Relaxed surfaces of HfSi (Pnma)

Miller indices refer to the conventional cell with roughly a = 6.9 Å, b = 3.8 Å, c = 5.2 Å. A slab's termination, or an adsorbate's site, needn't be the most stable one. Unless it was free, the lattice is the bulk crystal's, which may come from another functional.

A (001) slab with Cl added as an adsorbate (ClHf16Si16), relaxed in RPBE with the first 16 atoms held:
33
Lattice="-7.6335 0 0 -3.8168 -6.9455 0 0 0 24.2274" pbc="T T F"
Si -8.588 -3.251 6.277
Si -4.771 -3.251 6.277
Hf -6.679 -1.444 6.417
Hf -2.863 -1.444 6.417
Si -8.588 -6.649 7.304
Si -4.771 -6.649 7.304
Hf -6.679 -4.658 7.579
Hf -2.863 -4.658 7.579
Hf -8.588 -2.224 8.923
Hf -4.771 -2.224 8.923
Si -6.679 -0.293 8.964
Si -2.863 -0.293 8.964
Hf -8.588 -5.718 10.15
Hf -4.771 -5.718 10.15
Si -6.679 -3.768 10.131
Si -2.863 -3.768 10.131
Si -8.588 -3.17 11.606
Si -4.771 -3.171 11.604
Hf -6.686 -1.223 11.571
Hf -2.856 -1.223 11.571
Si -8.588 -6.647 12.753
Si -4.771 -6.644 12.806
Hf -6.688 -4.714 12.794
Hf -2.854 -4.714 12.794
Hf -8.588 -2.3 14.174
Hf -4.771 -2.3 14.153
Si -6.668 -0.288 14.361
Si -2.874 -0.288 14.361
Hf -8.588 -5.498 15.311
Si -6.667 -3.725 15.423
Si -2.875 -3.725 15.423
Hf -4.771 -5.608 15.548
Cl -4.771 -6.396 17.792

A (001) slab with Cl added as an adsorbate (ClHf16Si16), relaxed in RPBE with the first 16 atoms held:
33
Lattice="-7.6335 0 0 -3.8168 -6.9455 0 0 0 24.2274" pbc="T T F"
Si -8.588 -3.251 6.277
Si -4.771 -3.251 6.277
Hf -6.679 -1.444 6.417
Hf -2.863 -1.444 6.417
Si -8.588 -6.649 7.304
Si -4.771 -6.649 7.304
Hf -6.679 -4.658 7.579
Hf -2.863 -4.658 7.579
Hf -8.588 -2.224 8.923
Hf -4.771 -2.224 8.923
Si -6.679 -0.293 8.964
Si -2.863 -0.293 8.964
Hf -8.588 -5.718 10.15
Hf -4.771 -5.718 10.15
Si -6.679 -3.768 10.131
Si -2.863 -3.768 10.131
Hf -2.863 -1.22 11.548
Si -8.589 -3.177 11.606
Si -4.769 -3.177 11.606
Hf -6.679 -1.229 11.584
Si -8.604 -6.647 12.781
Si -4.755 -6.647 12.781
Hf -6.679 -4.733 12.783
Hf -2.863 -4.703 12.826
Hf -8.637 -2.308 14.158
Hf -4.721 -2.308 14.158
Si -2.863 -0.309 14.238
Si -6.679 -0.28 14.467
Si -6.679 -3.637 15.303
Hf -8.466 -5.579 15.464
Hf -4.892 -5.579 15.464
Si -2.863 -3.814 15.482
Cl -6.679 -6.238 17.383
